Relaxed surfaces of Tl4WO5 (I4)

Miller indices refer to the conventional cell with roughly a = 9.5 Å, c = 4.0 Å. A slab's termination, or an adsorbate's site, needn't be the most stable one. Unless it was free, the lattice is the bulk crystal's, which may come from another functional.

A (110) slab (20 O, 16 Tl and 4 W atoms), relaxed in r2SCAN+U:
40
Lattice="2.0047 6.7422 0 -8.0187 0 0 0 0 26.7992" pbc="T T F"
Tl -4.049 6.471 7.062
Tl -0.153 5.428 7.339
O -3.55 0.423 8.093
O -0.165 0.031 8.173
Tl -2.143 2.428 8.27
Tl -5.848 3.061 8.535
O -3.822 6.562 9.637
O -1.382 5.119 9.722
W -4.046 0.123 9.928
O 0.54 1.977 9.925
W -0.046 0.196 10.047
O -4.122 2.055 10.003
O -6.027 4.991 10.18
O -1.812 0.525 10.281
Tl 0.001 4.032 11.332
Tl -3.921 4.213 11.294
O -4.04 0.039 11.798
O -7.618 0.209 11.924
Tl -5.833 1.572 12.675
Tl -2.078 1.32 12.855
Tl -5.925 5.371 13.91
Tl -2.062 5.1 14.196
O -5.555 0.104 14.973
O -0.032 6.433 14.966
Tl 0.264 2.79 15.507
Tl -4.2 2.432 15.639
O -5.813 6.155 16.506
O -3.313 4.766 16.608
O -1.505 1.711 16.717
W -4.052 6.49 16.767
W 0.014 6.627 16.843
O -6.195 1.639 17.074
O -0.071 4.711 17.051
O -3.763 0.216 17.169
Tl -1.962 3.716 18.256
O -4.063 6.278 18.658
O 0.617 6.647 18.665
Tl -6.141 4.506 18.783
Tl -7.571 1.349 19.377
Tl -3.931 0.329 19.691

A (110) slab with H2O added as an adsorbate (2 H, 21 O, 16 Tl and 4 W atoms), relaxed in r2SCAN+U with the first 14 atoms held:
43
Lattice="2.0047 6.7422 0 -8.0187 0 0 0 0 26.7992" pbc="T T F"
Tl -3.969 5.921 6.033
Tl -0.067 5.354 6.287
O 0.029 0.159 6.944
O -3.631 0.327 6.86
Tl -2.228 2.348 6.99
Tl -5.919 2.779 7.242
O -1.39 5.061 8.521
O -3.794 6.493 8.569
W -4.014 0.08 8.766
W -0.019 0.163 8.817
O -4.072 2.005 8.774
O -6.047 4.969 8.812
O -7.407 1.936 8.884
O -1.795 0.494 8.952
Tl -4.01 4.161 10.088
Tl 0.066 4.09 10.153
O -3.905 0.017 10.62
O -7.714 0.053 10.738
Tl -5.922 1.494 11.46
Tl -1.968 1.39 11.558
Tl -5.95 5.31 12.805
Tl -1.985 5.149 12.984
O -5.573 0.085 13.7
O 0.048 6.616 13.767
Tl -4.108 2.429 14.333
Tl 0.165 2.663 14.291
O -5.788 6.228 15.305
O -3.371 4.777 15.381
W -4.023 6.536 15.532
W 0.027 6.609 15.646
O -0.046 4.706 15.695
O -6.032 1.699 15.774
O -1.399 1.669 15.797
O -3.746 0.183 15.921
Tl -1.992 4.012 17.148
Tl -5.992 4.397 17.435
O -4.033 6.376 17.428
O 0.614 6.422 17.498
Tl 0.128 1.402 18.049
Tl -4.358 1.173 18.291
H -0.231 6.129 18.849
O -0.827 6.128 19.653
H -1.098 5.214 19.784

A (110) slab (20 O, 16 Tl and 4 W atoms), relaxed in r2SCAN+U with the first 14 atoms held:
40
Lattice="2.0047 6.7422 0 -8.0187 0 0 0 0 26.7992" pbc="T T F"
Tl -3.969 5.921 6.033
Tl -0.067 5.354 6.287
O 0.029 0.159 6.944
O -3.631 0.327 6.86
Tl -2.228 2.348 6.99
Tl -5.919 2.779 7.242
O -1.39 5.061 8.521
O -3.794 6.493 8.569
W -4.014 0.08 8.766
W -0.019 0.163 8.817
O -4.072 2.005 8.774
O -6.047 4.969 8.812
O -7.407 1.936 8.884
O -1.795 0.494 8.952
Tl 0.067 4.089 10.15
Tl -4.008 4.16 10.089
O -3.903 0.016 10.622
O -7.715 0.054 10.737
Tl -5.925 1.502 11.454
Tl -1.964 1.395 11.566
Tl -5.96 5.314 12.794
Tl -1.968 5.175 12.954
O -5.594 0.088 13.687
O 0.048 6.607 13.727
Tl -4.075 2.474 14.317
Tl 0.176 2.676 14.291
O -5.804 6.31 15.284
O -3.426 4.778 15.406
W -4.028 6.546 15.509
W 0.029 6.623 15.625
O -1.48 1.71 15.744
O -0.009 4.706 15.664
O -5.951 1.714 15.804
O -3.768 0.132 15.877
Tl -1.946 4.1 17.178
O -4.073 6.401 17.427
Tl -6.056 4.446 17.473
O 0.571 6.456 17.453
Tl 0.089 1.391 18.044
Tl -4.353 1.201 18.094
